Relaxed point defects in Bi2HgO2S2 (P-4m2)

Each is one defect in a periodic cell, named by the atoms that it adds and removes. Nearby atoms may have rearranged, and its site needn't be the most stable one. Unless it was free, the lattice is the bulk crystal's, which may come from another functional.

One Bi vacancy (Bi17Hg9O18S18), relaxed in r2SCAN:
62
Lattice="3.8824 3.8824 -9.0611 0 11.6472 0 11.6472 -15.5296 0" pbc="T T T"
O 11.609 -3.886 -9.06
O 9.707 -1.94 -9.055
O 13.55 -5.79 -9.024
O 13.559 -1.978 -9.021
O 11.646 -0.036 -9.014
O 5.869 1.899 -9.045
O 7.779 3.836 -9.032
O 11.618 3.922 -9.024
O 7.763 7.808 -9.039
O 5.862 9.749 -9.049
Bi 3.881 9.665 -7.859
Bi 3.906 13.624 -7.853
Bi 11.599 -5.817 -7.791
Bi 7.76 -1.936 -7.792
Bi 11.645 -1.946 -7.782
Bi 7.814 1.934 -7.788
Bi 11.792 1.938 -7.761
Bi 7.612 5.82 -7.769
S 13.526 -7.756 -6.257
S 5.893 3.881 -6.259
S 5.912 7.769 -6.254
S 13.502 -11.66 -6.22
S 9.72 -3.87 -6.189
S 13.567 -3.884 -6.176
S 5.849 -0.005 -6.203
S 9.683 -0.008 -6.184
S 9.676 3.883 -6.215
Hg 3.882 3.982 -4.659
Hg 3.89 7.672 -4.676
Hg 11.661 -7.748 -4.559
Hg 7.738 -3.871 -4.508
Hg 11.646 -3.917 -4.5
Hg 3.889 -0.017 -4.518
Hg 7.753 0.012 -4.498
Hg 11.662 0.018 -4.498
Hg 7.721 3.868 -4.519
S 3.923 2.002 -2.958
S 11.603 -9.659 -2.877
S 11.633 -5.865 -2.856
S 7.787 -5.837 -2.852
S 3.906 -2.024 -2.927
S 3.9 5.843 -2.897
S 7.753 -1.941 -2.847
S 11.633 -1.944 -2.781
S 7.756 1.958 -2.83
Bi 1.974 7.771 -1.262
Bi 9.758 -11.708 -1.193
Bi 9.684 -7.767 -1.238
Bi 5.864 -3.869 -1.239
Bi 9.766 -3.815 -1.191
Bi 1.902 0.049 -1.211
Bi 5.825 -0.002 -1.197
Bi 1.892 3.817 -1.224
Bi 5.779 3.869 -1.237
O 11.658 -11.485 -0.106
O 11.666 -4.047 -0.1
O 9.584 -1.936 -0.058
O 2.084 1.936 -0.105
O 11.651 -7.765 -0.022
O 3.919 -3.883 -0.021
O 5.849 -1.952 0
O 5.788 1.951 -0.004
